Relaxed surfaces of SrZrO3 (R-3)

Miller indices refer to the conventional cell with roughly a = 5.7 Å, c = 16.2 Å. A slab's termination, or an adsorbate's site, needn't be the most stable one. Unless it was free, the lattice is the bulk crystal's, which may come from another functional.

A (0001) slab with F added as an adsorbate (1 F, 12 O, 4 Sr and 4 Zr atoms, net moment 1 μB), relaxed in r2SCAN with the first 11 atoms held:
21
Lattice="5.6887 0 0 -2.8444 4.9266 0 0 0 25.0578" pbc="T T F"
Sr 0 0 6.679
O 2.206 0.035 7.418
O 4.555 1.893 7.418
O 1.772 2.998 7.418
Zr 0 3.284 8.427
Zr 2.844 1.642 8.7
O 1.066 1.96 9.758
O -1.68 3.024 9.758
O 0.614 4.869 9.758
Sr 0 0 10.771
Sr 0 3.284 11.786
O 4.401 1.267 12.65
O 2.315 3.425 12.69
O 1.625 0.159 12.947
Zr 2.635 1.697 13.825
O 0.254 2.144 14.013
Zr 5.501 0.001 14.138
O 3.765 0.404 15.071
O 2.962 3.178 15.232
F 1.181 0.629 15.762
Sr -0.353 3.462 15.84

A (0001) slab (12 O, 4 Sr and 4 Zr atoms), relaxed in r2SCAN with the first 11 atoms held:
20
Lattice="5.6887 0 0 -2.8444 4.9266 0 0 0 25.0578" pbc="T T F"
Sr 0 0 6.679
O 2.206 0.035 7.418
O 4.555 1.893 7.418
O 1.772 2.998 7.418
Zr 0 3.284 8.427
Zr 2.844 1.642 8.7
O 1.066 1.96 9.758
O -1.68 3.024 9.758
O 0.614 4.869 9.758
Sr 0 0 10.771
Sr 0 3.284 11.786
O 1.676 0.265 12.799
O 4.617 1.327 12.796
O 2.23 3.349 12.796
Zr 2.84 1.649 13.853
Zr 5.682 0.007 14.127
O 3.909 0.294 15.138
O 1.122 1.409 15.127
O 3.477 3.258 15.139
Sr -0.007 3.293 15.879

A (0001) slab (12 O, 4 Sr and 4 Zr atoms), relaxed in HSE06+D4 with the first 11 atoms held:
20
Lattice="5.6887 0 0 -2.8444 4.9266 0 0 0 25.0578" pbc="T T F"
Sr 0 0 6.679
O 2.206 0.035 7.418
O 4.555 1.893 7.418
O 1.772 2.998 7.418
Zr 0 3.284 8.427
Zr 2.844 1.642 8.7
O 1.066 1.96 9.758
O -1.68 3.024 9.758
O 0.614 4.869 9.758
Sr 0 0 10.771
Sr 0 3.284 11.786
O 1.682 0.257 12.789
O 4.626 1.328 12.789
O 2.226 3.342 12.789
Zr 2.844 1.642 13.832
Zr 0 0 14.099
O 3.914 0.278 15.094
O 1.128 1.398 15.094
O 3.491 3.25 15.094
Sr 0 3.284 15.821

A (0001) slab with F added as an adsorbate (1 F, 12 O, 4 Sr and 4 Zr atoms, net moment 1 μB), relaxed in HSE06+D4 with the first 11 atoms held:
21
Lattice="5.6887 0 0 -2.8444 4.9266 0 0 0 25.0578" pbc="T T F"
Sr 0 0 6.679
O 2.206 0.035 7.418
O 4.555 1.893 7.418
O 1.772 2.998 7.418
Zr 0 3.284 8.427
Zr 2.844 1.642 8.7
O 1.066 1.96 9.758
O -1.68 3.024 9.758
O 0.614 4.869 9.758
Sr 0 0 10.771
Sr 0 3.284 11.786
O 4.441 1.265 12.623
O 2.307 3.416 12.659
O 1.614 0.176 12.927
Zr 2.721 1.677 13.719
O 0.209 2.121 14.019
Zr 2.663 4.9 14.12
O 3.741 0.336 14.99
O 3.008 3.127 15.143
F 1.089 0.568 15.816
Sr -0.378 3.468 15.829
